Relaxed crystal structures

CuCrO(PO4) (C2/c), relaxed in r2SCAN:
{"group": "C2/c", "cell": {"a": 7.253, "b": 7.997, "c": 7.013, "beta": 121.93}, "sites": [["Cr", "4b", 0, 0.5, 0], ["Cu", "4c", 0.25, 0.25, 0], ["P", "4e", 0, 0.1507, 0.25], ["O", "4e", 0, 0.6171, 0.25], ["O", "8f", 0.068, 0.2699, 0.1237], ["O", "8f", 0.8071, 0.039, 0.0995]]}
